Relaxed surfaces of BaAg2O2 (I41/amd)

Miller indices refer to the conventional cell with roughly a = 5.9 Å, c = 10.8 Å. A slab's termination, or an adsorbate's site, needn't be the most stable one. Unless it was free, the lattice is the bulk crystal's, which may come from another functional.

A (100) slab (16 Ag, 8 Ba and 16 O atoms), relaxed in r2SCAN:
40
Lattice="5.857 0 0 0 10.8118 0 0 0 27.5139" pbc="T T F"
Ag 1.464 7.476 8.762
O 1.464 9.572 9.247
O 4.393 1.078 9.365
Ba 1.464 1.383 9.373
Ag 2.954 5.305 9.365
Ag 5.831 5.305 9.365
Ba 4.393 9.435 9.358
O 4.393 6.775 9.504
O 1.464 3.909 9.573
Ag 4.393 2.705 10.603
Ag 1.464 8.601 11.226
O 4.393 4.205 12.088
Ag 2.955 0.102 12.226
Ag 5.831 0.102 12.226
O 4.393 9.398 12.152
O 1.464 1.553 12.257
Ba 1.464 4.144 12.29
Ba 4.393 6.793 12.31
O 1.464 6.771 12.412
Ag 4.393 2.693 13.516
Ag 1.464 8.099 13.998
O 4.393 1.365 15.102
Ba 1.464 1.387 15.204
Ba 4.393 9.55 15.224
Ag 0.026 5.508 15.288
Ag 2.902 5.508 15.288
O 4.393 6.959 15.257
O 1.464 3.992 15.361
O 1.464 9.611 15.426
Ag 4.393 3.195 16.288
Ag 1.464 8.111 16.911
O 4.393 9.314 17.941
O 1.464 1.369 18.01
O 1.464 6.484 18.149
Ba 4.393 6.788 18.141
Ag 0.026 10.711 18.149
Ag 2.903 10.711 18.149
Ba 1.464 4.03 18.156
O 4.393 4.166 18.267
Ag 4.393 2.07 18.752

A (100) slab (16 Ag, 8 Ba and 16 O atoms), relaxed in r2SCAN with the first 20 atoms held:
40
Lattice="5.857 0 0 0 10.8118 0 0 0 26.0497" pbc="T T F"
Ag 4.393 2.703 10.828
Ag 1.464 8.109 10.828
Ag 0 0 12.293
Ag 2.928 0 12.293
O 1.464 1.474 12.293
Ba 1.464 4.054 12.293
O 4.393 4.177 12.293
O 1.464 6.635 12.293
Ba 4.393 6.757 12.293
O 4.393 9.338 12.293
Ag 4.393 2.703 13.757
Ag 1.464 8.109 13.757
O 4.393 1.229 15.221
Ba 1.464 1.351 15.221
O 1.464 3.932 15.221
Ag 0 5.406 15.221
Ag 2.928 5.406 15.221
O 4.393 6.88 15.221
Ba 4.393 9.46 15.221
O 1.464 9.583 15.221
Ag 4.393 3.238 8.198
Ag 1.464 7.574 8.198
Ag 0 5.406 9.144
Ag 2.928 5.406 9.144
O 4.393 1.278 9.216
O 1.464 9.534 9.216
O 1.464 3.947 9.331
O 4.393 6.865 9.331
Ba 1.464 1.356 9.484
Ba 4.393 9.455 9.484
Ag 4.393 2.716 16.735
Ag 1.464 8.095 16.735
O 1.464 1.44 17.865
O 4.393 9.371 17.865
Ag 0 0 18.031
Ag 2.928 0 18.031
O 4.393 4.295 18.017
O 1.464 6.516 18.017
Ba 1.464 4.028 18.127
Ba 4.393 6.784 18.127

A (103) slab (32 Ag, 16 Ba and 32 O atoms), relaxed in r2SCAN:
80
Lattice="10.723 0 0 3.1991 11.2686 0 0 0 28.0776" pbc="T T F"
O 10.626 10.71 8.53
Ag 7.452 3.004 8.592
O 8.814 4.872 8.608
O 2.485 4.294 9.016
Ba 1.398 0.97 9.086
Ba 2.934 6.842 9.083
O 3.944 9.678 9.071
Ag 8.801 0.537 9.524
Ag 4.235 3.38 9.463
Ag 10.27 6.103 9.501
Ag 11.17 9.032 9.528
Ag 5.802 9.058 9.604
Ag 9.824 3.412 9.727
Ba 8.505 11.103 9.682
Ba 6.897 5.988 9.831
O 5.926 2.359 9.916
O 7.664 8.42 10.072
O 10.238 1.579 10.599
O 11.599 7.304 10.564
Ag 1.813 4.127 10.975
Ag 3.343 9.728 11.066
O 2.624 0.815 11.211
O 4.266 6.458 11.186
O 8.007 5.314 11.986
O 9.615 10.962 12.023
Ba 7.218 2.466 12.131
Ba 8.946 8.183 12.173
Ag 3.846 2.011 12.402
Ag 4.659 4.818 12.422
Ag 9.963 4.754 12.441
Ag 6.237 10.463 12.448
Ag 5.415 7.662 12.451
Ag 11.57 10.415 12.494
Ba 12.661 7.056 12.914
Ba 11.089 1.442 12.968
O 11.877 4.178 12.967
O 13.467 9.828 13.065
O 5.051 3.179 13.674
O 6.588 8.843 13.711
Ag 7.616 5.445 14.019
Ag 9.209 11.088 14.059
O 8.576 2.085 14.403
O 10.238 7.69 14.367
O 3.358 6.705 15.013
O 1.75 1.086 15.11
Ba 2.537 3.822 15.11
Ba 4.165 9.477 15.164
Ag 3.664 0.51 15.637
Ag 5.256 6.117 15.583
Ag 10.588 6.069 15.63
Ag 11.411 8.871 15.627
Ag 8.968 0.446 15.655
Ag 9.781 3.253 15.675
Ba 6.409 2.798 15.946
Ba 7.88 8.35 15.904
O 7.211 5.57 16.054
O 8.818 11.218 16.092
O 11.003 4.449 16.866
O 12.559 10.074 16.892
Ag 2.76 6.805 17.012
Ag 1.091 1.137 17.103
O 3.389 3.685 17.479
O 5.227 9.229 17.513
O 9.162 8.113 18.006
O 7.701 2.905 18.162
Ba 9.928 10.545 18.247
Ag 3.802 1.852 18.351
Ba 8.321 5.43 18.396
Ag 5.655 7.5 18.55
Ag 11.023 7.475 18.474
Ag 9.392 1.884 18.615
Ag 4.826 4.727 18.554
Ag 6.555 10.43 18.576
Ba 1.506 4.294 18.991
O 2.159 6.855 19.006
Ba 3.169 9.691 18.995
O 0.418 0.97 19.062
O 4.812 0.393 19.47
Ag 6.175 2.26 19.485
O 6.2 5.823 19.548

A (211) slab (40 Ag, 20 Ba and 40 O atoms), relaxed in r2SCAN with the first 34 atoms held:
100
Lattice="10.723 0 0 0.9475 13.587 0 0 0 28.5283" pbc="T T F"
O 1.256 2.979 12.008
Ba 6.916 6.274 12.037
O 1.73 9.772 12.008
Ba 7.39 13.067 12.037
O 8.217 4.13 12.644
O 8.691 10.923 12.644
Ag 0.8 1.207 12.991
Ag 1.274 8 12.991
O 4.579 5.077 13.338
O 5.053 11.87 13.338
Ba 5.88 2.933 13.946
Ba 6.354 9.726 13.946
O 0.817 6.228 13.975
O 1.291 13.021 13.975
Ag 3.762 0.112 14.264
Ag 9.124 0.112 14.264
Ag 9.36 3.508 14.264
Ag 4.236 6.905 14.264
Ag 9.597 6.905 14.264
Ag 9.834 10.302 14.264
O 7.181 0.789 14.554
Ba 2.118 4.084 14.582
O 7.654 7.582 14.554
Ba 2.592 10.877 14.582
O 3.419 1.94 15.19
O 3.892 8.733 15.19
Ag 7.198 5.81 15.537
Ag 7.672 12.603 15.537
O 10.503 2.887 15.884
O 10.977 9.68 15.884
Ba 1.081 0.743 16.492
O 6.741 4.038 16.521
Ba 1.555 7.536 16.492
O 7.215 10.831 16.521
Ag 1.165 10.47 7.541
O 2.884 9.196 8.237
O 2.635 2.345 8.563
Ba 4.187 0.531 8.908
Ba 4.536 7.317 8.854
O 10.337 10.513 9.036
Ag 8.469 11.301 9.094
Ag 2.659 4.264 9.185
Ag 7.906 4.592 9.183
Ag 3.231 11.026 9.18
O 9.658 3.586 9.314
Ba 0.444 1.626 9.41
Ag 8.084 8.645 9.531
Ag 7.728 1.955 9.595
O 6.079 5.462 9.575
O 6.649 12.121 9.561
Ba 0.864 8.278 9.718
O 2.409 6.21 9.936
O 2.918 12.962 9.949
Ag 6.002 10.292 10.24
Ag 5.49 3.56 10.26
O 9.241 7.228 10.746
O 8.717 0.354 10.755
O 5.574 8.46 11.137
O 5.157 1.697 11.199
Ba 10.553 4.984 11.303
Ba 11.114 11.906 11.262
Ag 3.204 2.34 11.622
Ag 3.674 9.151 11.628
Ag 3.452 5.623 11.661
Ag 3.941 12.422 11.67
Ag 9.159 8.949 11.989
Ag 8.777 2.068 12.059
Ag 9.944 4.948 16.469
Ag 10.51 11.655 16.539
Ag 4.546 1.394 16.867
Ag 4.794 4.676 16.906
Ag 5.004 8.181 16.858
Ag 5.272 11.452 16.901
Ba 8.168 2.033 17.225
O 2.841 5.319 17.33
Ba 8.554 8.698 17.266
O 3.372 12.144 17.392
O 10.003 6.663 17.774
O 10.428 13.375 17.783
Ag 2.508 3.457 18.268
Ag 2.943 10.312 18.289
O 5.588 0.807 18.592
O 6.027 7.641 18.579
Ba 8.081 12.325 18.81
Ag 10.993 5.061 18.934
O 1.919 1.555 18.953
O 2.296 8.483 18.967
Ag 0.861 11.958 18.997
Ba 7.554 5.391 19.118
O 9.062 3.43 19.215
Ag 10.815 2.425 19.346
Ag 5.338 2.753 19.344
Ag 5.714 9.578 19.349
Ag 11.199 9.302 19.435
O 9.331 10.09 19.493
Ba 3.811 6.485 19.62
Ba 4.409 13.286 19.674
O 5.363 4.672 19.966
O 6.061 11.407 20.291
Ag 7.781 10.134 20.988
